Relaxed point defects in TiZnO3 (R-3)

Each is one defect in a periodic cell, named by the atoms that it adds and removes. Nearby atoms may have rearranged, and its site needn't be the most stable one. Unless it was free, the lattice is the bulk crystal's, which may come from another functional.

N in place of one O atom (NO47Ti16Zn16, charge +1), loosely relaxed in r2SCAN+rVV10:
80
Lattice="-5.0614 -8.7667 0 -10.1229 0 0 -5.0614 -2.9222 -9.2088" pbc="T T T"
Zn -12.558 -4.349 -8.884
Zn -15.161 -8.717 -8.835
Zn -10.175 -8.702 -8.845
Zn -7.588 -4.405 -8.845
O -11.72 -2.679 -8.113
O -6.805 -2.743 -8.05
O -14.216 -10.271 -7.992
O -9.187 -10.224 -8.045
O -16.982 -8.817 -8.011
O -11.995 -8.803 -7.987
O -9.232 -7.114 -8.028
O -14.335 -6.97 -8.008
O -11.655 -5.915 -8.004
O -6.526 -5.881 -7.964
O -9.414 -4.455 -8.031
O -13.943 -4.076 -7.35
Ti -7.583 -7.284 -7.18
Ti -12.651 -7.249 -7.164
Ti -10.125 -2.945 -7.194
Ti -5.192 -2.696 -7.16
Ti -17.678 -10.217 -6.733
Ti -12.762 -10.161 -6.645
Ti -10.103 -5.846 -6.647
Ti -15.197 -5.834 -6.518
N -13.54 -3.193 -6.225
O -16.064 -10.415 -5.808
O -10.981 -10.337 -5.818
O -13.407 -8.678 -5.793
O -8.272 -8.711 -5.838
O -16.153 -7.213 -5.762
O -11.095 -7.212 -5.835
O -8.427 -6.028 -5.814
O -10.771 -4.311 -5.828
O -5.833 -4.276 -5.805
O -8.582 -2.811 -5.816
O -13.511 -6.09 -5.718
Zn -10.099 -8.733 -4.986
Zn -12.614 -4.427 -4.962
Zn -7.639 -4.384 -4.975
Zn -15.223 -8.807 -4.934
Zn -12.687 -7.33 -4.205
Zn -7.585 -7.325 -4.212
Zn -5.115 -3 -4.233
Zn -10.135 -2.931 -4.235
O -4.211 -1.363 -3.473
O -11.693 -8.871 -3.41
O -6.619 -8.881 -3.375
O -14.502 -7.415 -3.356
O -9.425 -7.404 -3.426
O -11.814 -5.692 -3.421
O -6.769 -5.692 -3.376
O -9.158 -4.475 -3.389
O -4.109 -4.494 -3.381
O -11.972 -3.021 -3.423
O -6.928 -3.014 -3.389
O -9.298 -1.315 -3.38
Ti -10.138 -5.868 -2.597
Ti -5.091 -5.879 -2.565
Ti -7.612 -1.472 -2.588
Ti -2.561 -1.493 -2.6
Ti -10.136 -8.772 -2.056
Ti -15.205 -8.782 -1.988
Ti -12.689 -4.407 -2.045
Ti -7.608 -4.384 -2.01
O -10.832 -7.253 -1.25
O -13.521 -8.965 -1.158
O -8.459 -8.953 -1.245
O -5.796 -7.245 -1.199
O -13.654 -5.768 -1.213
O -8.604 -5.756 -1.19
O -11.004 -4.604 -1.216
O -5.929 -4.553 -1.189
O -3.22 -2.858 -1.211
O -8.306 -2.842 -1.169
O -11.09 -1.41 -1.155
O -6.04 -1.396 -1.242
Zn -10.156 -3.014 -0.456
Zn -12.659 -7.295 -0.427
Zn -7.628 -7.323 -0.398
Zn -5.05 -2.92 -0.407

N in place of one O atom (NO47Ti16Zn16, charge +3), loosely relaxed in r2SCAN+rVV10:
80
Lattice="-5.0614 -8.7667 0 -10.1229 0 0 -5.0614 -2.9222 -9.2088" pbc="T T T"
Zn -12.598 -4.536 -9.056
Zn -7.633 -4.372 -8.893
Zn -15.139 -8.726 -8.823
Zn -10.168 -8.685 -8.843
O -6.759 -2.729 -8.077
O -14.243 -10.301 -7.954
O -9.142 -10.212 -8.02
O -16.967 -8.804 -7.988
O -11.998 -8.809 -7.996
O -9.205 -7.09 -8.024
O -14.329 -6.973 -7.999
O -11.631 -5.933 -7.987
O -6.505 -5.797 -7.971
O -9.449 -4.418 -8.021
O -12.024 -3.063 -7.659
O -13.981 -4.146 -7.55
Ti -12.643 -7.244 -7.159
Ti -7.555 -7.151 -7.183
Ti -5.21 -2.726 -7.19
Ti -10.029 -2.962 -7.028
Ti -12.723 -10.101 -6.667
Ti -17.684 -9.995 -6.737
N -13.059 -3.418 -6.711
Ti -10.107 -5.855 -6.638
Ti -15.141 -5.825 -6.53
O -10.935 -10.333 -5.863
O -16.096 -10.382 -5.814
O -13.39 -8.67 -5.784
O -8.29 -8.629 -5.791
O -16.134 -7.169 -5.784
O -11.088 -7.21 -5.824
O -8.379 -5.98 -5.835
O -5.667 -4.168 -5.796
O -8.536 -2.82 -5.831
O -13.487 -6.073 -5.725
O -10.664 -4.334 -5.711
Zn -12.545 -4.465 -4.968
Zn -7.558 -4.367 -4.975
Zn -15.236 -8.783 -4.941
Zn -10.132 -8.729 -4.933
Zn -12.694 -7.327 -4.183
Zn -7.622 -7.305 -4.176
Zn -5.148 -2.978 -4.077
Zn -10.14 -2.95 -4.131
O -12.016 -3.032 -3.467
O -4.228 -1.351 -3.481
O -11.695 -8.869 -3.41
O -6.638 -8.862 -3.382
O -14.517 -7.405 -3.368
O -9.454 -7.41 -3.364
O -11.831 -5.712 -3.384
O -6.78 -5.673 -3.399
O -9.178 -4.507 -3.36
O -4.099 -4.502 -3.424
O -6.975 -3.021 -3.414
O -9.319 -1.302 -3.421
Ti -10.157 -5.861 -2.561
Ti -5.096 -5.871 -2.582
Ti -7.644 -1.458 -2.636
Ti -2.572 -1.487 -2.623
Ti -12.701 -4.4 -2.05
Ti -15.236 -8.773 -2.004
Ti -10.164 -8.762 -2.004
Ti -7.627 -4.409 -2.01
O -13.533 -8.974 -1.187
O -8.471 -8.957 -1.235
O -5.797 -7.234 -1.202
O -8.625 -5.766 -1.164
O -13.704 -5.731 -1.208
O -11.034 -4.616 -1.193
O -5.948 -4.54 -1.2
O -8.365 -2.859 -1.217
O -3.228 -2.846 -1.228
O -11.114 -1.409 -1.192
O -6.062 -1.427 -1.248
O -10.894 -7.302 -1.133
Zn -12.771 -7.29 -0.503
Zn -10.2 -3.009 -0.469
Zn -7.633 -7.323 -0.435
Zn -5.034 -2.93 -0.406

N in place of one O atom (NO47Ti16Zn16, atomic moments summing to 0.7 μB), loosely relaxed in r2SCAN+rVV10:
80
Lattice="-5.0614 -8.7667 0 -10.1229 0 0 -5.0614 -2.9222 -9.2088" pbc="T T T"
Zn -15.174 -8.758 -8.84
Zn -10.129 -8.749 -8.835
Zn -12.641 -4.389 -8.845
Zn -7.585 -4.373 -8.828
O -14.213 -10.309 -8.003
O -9.137 -10.295 -8.029
O -17.007 -8.817 -8.029
O -11.957 -8.836 -8.008
O -14.333 -7.13 -8.01
O -9.269 -7.133 -8.008
O -11.67 -5.929 -7.996
O -6.601 -5.928 -8.013
O -9.418 -4.456 -8.005
O -14.457 -4.438 -7.976
O -11.814 -2.768 -7.98
O -6.774 -2.739 -8.01
Ti -12.661 -7.308 -7.184
Ti -7.588 -7.286 -7.193
Ti -10.112 -2.924 -7.18
Ti -5.057 -2.892 -7.21
Ti -17.666 -10.174 -6.66
Ti -12.646 -10.229 -6.637
Ti -15.19 -5.829 -6.614
Ti -10.129 -5.842 -6.631
O -16.009 -10.375 -5.809
O -10.962 -10.382 -5.812
O -13.348 -8.687 -5.815
O -8.292 -8.7 -5.806
O -16.166 -7.221 -5.815
O -11.104 -7.217 -5.812
O -13.506 -6.006 -5.797
O -8.446 -6.024 -5.812
O -10.806 -4.307 -5.798
O -5.821 -4.327 -5.827
N -13.635 -2.878 -5.809
O -8.573 -2.829 -5.812
Zn -15.168 -8.756 -4.975
Zn -10.126 -8.759 -4.975
Zn -12.637 -4.382 -4.965
Zn -7.621 -4.395 -4.979
Zn -5.065 -2.957 -4.271
Zn -12.646 -7.305 -4.229
Zn -7.583 -7.318 -4.228
Zn -10.12 -2.914 -4.228
O -11.666 -8.859 -3.403
O -6.604 -8.864 -3.391
O -14.475 -7.389 -3.399
O -9.419 -7.388 -3.399
O -11.801 -5.674 -3.406
O -6.742 -5.693 -3.392
O -9.136 -4.474 -3.403
O -4.087 -4.474 -3.364
O -11.929 -2.999 -3.369
O -6.879 -3.008 -3.401
O -9.263 -1.301 -3.398
O -4.202 -1.326 -3.426
Ti -5.059 -5.863 -2.574
Ti -10.121 -5.842 -2.585
Ti -7.581 -1.476 -2.587
Ti -2.532 -1.47 -2.578
Ti -15.178 -8.778 -2.019
Ti -10.124 -8.762 -2.03
Ti -12.66 -4.382 -2.017
Ti -7.581 -4.392 -2.022
O -13.494 -8.943 -1.204
O -8.445 -8.934 -1.215
O -10.83 -7.241 -1.206
O -5.757 -7.24 -1.206
O -13.632 -5.764 -1.206
O -8.57 -5.766 -1.213
O -10.965 -4.561 -1.209
O -5.912 -4.555 -1.191
O -8.288 -2.853 -1.211
O -3.227 -2.847 -1.196
O -11.094 -1.378 -1.193
O -6.037 -1.378 -1.211
Zn -12.664 -7.311 -0.381
Zn -7.588 -7.314 -0.378
Zn -10.115 -2.936 -0.374
Zn -5.058 -2.92 -0.378

N in place of one O atom (NO47Ti16Zn16, charge +2, atomic moments summing to 0.8 μB), loosely relaxed in r2SCAN+rVV10:
80
Lattice="-5.0614 -8.7667 0 -10.1229 0 0 -5.0614 -2.9222 -9.2088" pbc="T T T"
Zn -12.517 -4.363 -8.938
Zn -7.602 -4.396 -8.877
Zn -15.146 -8.708 -8.841
Zn -10.174 -8.709 -8.845
O -11.754 -2.689 -8.088
O -6.801 -2.734 -8.068
O -14.225 -10.27 -7.992
O -9.173 -10.233 -8.026
O -16.968 -8.779 -7.996
O -11.999 -8.8 -7.986
O -9.234 -7.107 -8.028
O -14.345 -6.959 -7.994
O -11.663 -5.903 -7.996
O -9.422 -4.448 -8.035
O -6.529 -5.845 -7.947
O -13.939 -4.096 -7.348
Ti -12.647 -7.249 -7.161
Ti -7.595 -7.212 -7.17
Ti -10.129 -2.946 -7.19
Ti -5.234 -2.69 -7.174
Ti -17.648 -10.096 -6.793
Ti -12.784 -10.141 -6.651
Ti -10.116 -5.838 -6.649
Ti -15.189 -5.86 -6.506
N -13.472 -3.339 -6.294
O -16.093 -10.408 -5.815
O -10.975 -10.337 -5.837
O -13.419 -8.676 -5.785
O -8.282 -8.693 -5.837
O -11.097 -7.206 -5.837
O -8.423 -6.005 -5.816
O -10.758 -4.305 -5.817
O -5.765 -4.218 -5.802
O -8.585 -2.807 -5.825
O -16.16 -7.203 -5.747
O -13.514 -6.106 -5.709
Zn -10.111 -8.734 -4.98
Zn -7.617 -4.363 -4.985
Zn -15.233 -8.811 -4.92
Zn -12.571 -4.483 -4.915
Zn -12.692 -7.345 -4.189
Zn -7.589 -7.315 -4.186
Zn -10.126 -2.939 -4.228
Zn -5.143 -3 -4.147
O -4.209 -1.373 -3.491
O -11.692 -8.879 -3.414
O -6.621 -8.88 -3.375
O -9.431 -7.411 -3.423
O -11.819 -5.711 -3.402
O -6.761 -5.681 -3.383
O -9.161 -4.487 -3.385
O -4.099 -4.498 -3.384
O -11.967 -3.036 -3.426
O -6.954 -3.019 -3.399
O -9.307 -1.317 -3.384
O -14.504 -7.419 -3.346
Ti -10.134 -5.869 -2.594
Ti -5.089 -5.88 -2.562
Ti -7.624 -1.472 -2.597
Ti -2.56 -1.505 -2.616
Ti -10.138 -8.776 -2.054
Ti -15.216 -8.784 -1.985
Ti -12.684 -4.411 -2.027
Ti -7.61 -4.387 -2.008
O -8.458 -8.96 -1.255
O -6.033 -1.414 -1.258
O -13.527 -8.985 -1.152
O -10.83 -7.265 -1.234
O -5.796 -7.244 -1.194
O -13.656 -5.77 -1.198
O -8.607 -5.759 -1.188
O -11.001 -4.608 -1.202
O -5.929 -4.555 -1.19
O -3.219 -2.86 -1.213
O -8.304 -2.846 -1.169
O -11.097 -1.413 -1.16
Zn -12.667 -7.317 -0.469
Zn -10.155 -3.007 -0.468
Zn -7.637 -7.325 -0.421
Zn -5.044 -2.931 -0.413

N in place of one O atom (NO113Ti38Zn38, charge -1), relaxed in r2SCAN+rVV10:
190
Lattice="7.5922 10.2278 4.6044 12.6536 -1.4611 -4.6044 -5.0614 11.6889 -4.6044" pbc="T T T"
O 8.275 8.672 -8.016
O 5.881 10.413 -7.994
O 8.578 11.614 -8.019
Ti 7.648 10.232 -7.14
Ti 7.576 7.306 -6.633
Ti 10.083 11.637 -6.595
Ti 5.063 11.672 -6.645
O 9.418 4.455 -5.809
O 6.595 5.921 -5.817
O 11.671 5.929 -5.811
O 4.198 7.141 -5.814
O 9.259 7.128 -5.806
O 1.818 8.844 -5.811
O 6.83 8.803 -5.834
O 11.965 8.835 -5.805
O 4.056 10.319 -5.806
N 9.089 10.319 -5.78
O 1.668 11.53 -5.808
O 11.828 11.508 -5.807
O 6.704 11.563 -5.804
O 4.353 13.236 -5.825
O 9.421 13.256 -5.81
O 6.607 14.704 -5.811
O 11.673 14.697 -5.813
O 9.267 15.927 -5.811
Zn 7.589 4.391 -4.981
Zn 12.653 4.388 -4.976
Zn -0.007 8.772 -4.975
Zn 5.043 8.773 -4.979
Zn 10.1 8.803 -5.036
Zn 2.539 13.149 -4.99
Zn 12.641 13.139 -4.994
Zn 7.599 13.152 -4.989
Zn 10.117 17.538 -4.982
Zn 7.64 10.237 -4.265
Zn 12.65 1.466 -4.221
Zn 5.061 5.853 -4.235
Zn 10.121 5.86 -4.227
Zn -2.539 10.228 -4.212
Zn 2.525 10.233 -4.224
Zn 12.637 10.232 -4.238
Zn 5.06 14.605 -4.24
Zn 10.108 14.604 -4.24
Zn 12.658 19.013 -4.2
O 8.541 -0.078 -3.405
O 10.814 1.399 -3.411
O 8.434 3.093 -3.402
O 13.498 3.094 -3.404
O 6.037 4.302 -3.401
O 11.095 4.307 -3.398
O 3.228 5.774 -3.403
O 8.287 5.77 -3.397
O 13.347 5.778 -3.402
O 0.85 7.468 -3.4
O 5.906 7.465 -3.391
O 10.966 7.485 -3.408
O -1.554 8.68 -3.395
O 3.515 8.686 -3.402
O 8.563 8.675 -3.365
O 13.629 8.687 -3.401
O 0.699 10.149 -3.396
O 5.792 10.154 -3.401
O 10.829 10.161 -3.363
O -1.671 11.85 -3.407
O 3.391 11.851 -3.403
O 8.436 11.875 -3.369
O 13.499 11.85 -3.397
O 0.993 13.061 -3.407
O 6.042 13.073 -3.392
O 11.099 13.064 -3.394
O 3.232 14.538 -3.401
O 8.285 14.544 -3.393
O 13.342 14.53 -3.404
O -1.821 14.564 -3.438
O 5.902 16.238 -3.401
O 10.956 16.23 -3.401
O 16.028 16.219 -3.403
O 13.62 17.431 -3.413
O 8.559 17.455 -3.399
O 10.811 18.921 -3.401
Ti 5.056 2.928 -2.582
Ti 10.118 2.922 -2.583
Ti 15.186 2.893 -2.59
Ti -2.542 7.306 -2.578
Ti 2.531 7.31 -2.581
Ti 7.589 7.304 -2.571
Ti 12.642 7.315 -2.586
Ti -0.004 11.701 -2.578
Ti 5.075 11.685 -2.59
Ti 10.118 11.694 -2.567
Ti 15.179 11.688 -2.582
Ti 2.525 16.071 -2.58
Ti 7.582 16.077 -2.582
Ti 12.639 16.068 -2.588
Ti 10.112 20.463 -2.582
Ti 5.051 0.004 -2.024
Ti 2.529 4.387 -2.023
Ti 7.589 4.385 -2.023
Ti 12.657 4.388 -2.024
Ti 0 8.769 -2.023
Ti 5.068 8.767 -2.027
Ti 10.11 8.773 -2.028
Ti 15.177 8.769 -2.024
Ti 2.537 13.146 -2.026
Ti 17.711 13.149 -2.023
Ti 7.592 13.156 -2.016
Ti 12.648 13.151 -2.025
Ti -0.013 17.537 -2.025
Ti 5.053 17.535 -2.021
Ti 10.113 17.538 -2.028
O 4.355 1.544 -1.211
O 1.547 3.013 -1.211
O 6.605 3.009 -1.207
O -0.852 4.226 -1.206
O 4.213 4.233 -1.216
O 9.266 4.228 -1.204
O 1.831 5.926 -1.206
O 6.888 5.918 -1.197
O 11.945 5.928 -1.21
O 17.013 5.926 -1.201
O 4.08 7.397 -1.207
O 9.137 7.392 -1.194
O 14.196 7.397 -1.207
O 1.684 8.604 -1.205
O 6.736 8.603 -1.192
O 11.796 8.604 -1.202
O 16.857 8.608 -1.206
O 4.367 10.305 -1.212
O 9.415 10.307 -1.192
O 14.473 10.307 -1.21
O 1.567 11.77 -1.211
O 6.609 11.781 -1.197
O 11.667 11.785 -1.192
O 16.73 11.772 -1.207
O 4.216 12.986 -1.206
O 9.269 12.998 -1.187
O 14.332 12.99 -1.206
O 1.83 14.684 -1.207
O 6.886 14.698 -1.202
O 11.944 14.686 -1.207
O 4.078 16.157 -1.206
O 9.13 16.167 -1.206
O 1.676 17.371 -1.208
O 6.734 17.378 -1.203
O 4.355 19.072 -1.203
O 6.603 20.545 -1.204
Zn 2.532 1.47 -0.355
Zn 10.116 5.848 -0.376
Zn 5.057 5.851 -0.373
Zn 2.537 10.227 -0.377
Zn 7.583 10.231 -0.37
Zn 12.642 10.231 -0.379
Zn 17.714 10.224 -0.363
Zn 5.057 14.608 -0.378
Zn 10.114 14.626 -0.375
Zn 2.523 18.993 -0.375
Zn 5.069 2.922 0.376
Zn 2.529 7.306 0.384
Zn 7.589 7.308 0.384
Zn 12.639 7.311 0.371
Zn 5.06 11.693 0.377
Zn 10.113 11.696 0.386
Zn 15.175 11.7 0.374
Zn 2.521 16.065 0.374
Zn 7.585 16.078 0.376
O 5.911 4.549 1.203
O 3.513 5.767 1.211
O 8.567 5.761 1.21
O 5.759 7.237 1.209
O 10.813 7.233 1.209
O 3.377 8.934 1.204
O 8.434 8.933 1.213
O 13.488 8.933 1.205
O 6.038 10.146 1.21
O 11.093 10.145 1.207
O 3.229 11.615 1.204
O 8.285 11.616 1.209
O 13.344 11.617 1.203
O 5.909 13.315 1.205
O 10.967 13.319 1.206
O 3.508 14.522 1.203
O 8.568 14.533 1.207
O 5.755 15.996 1.207
Ti 5.057 8.771 2.033
Ti 10.115 8.771 2.031
Ti 7.59 13.156 2.027
Ti 7.588 10.233 2.591
O 6.604 8.859 3.403
O 9.27 10.071 3.404
O 6.888 11.773 3.398
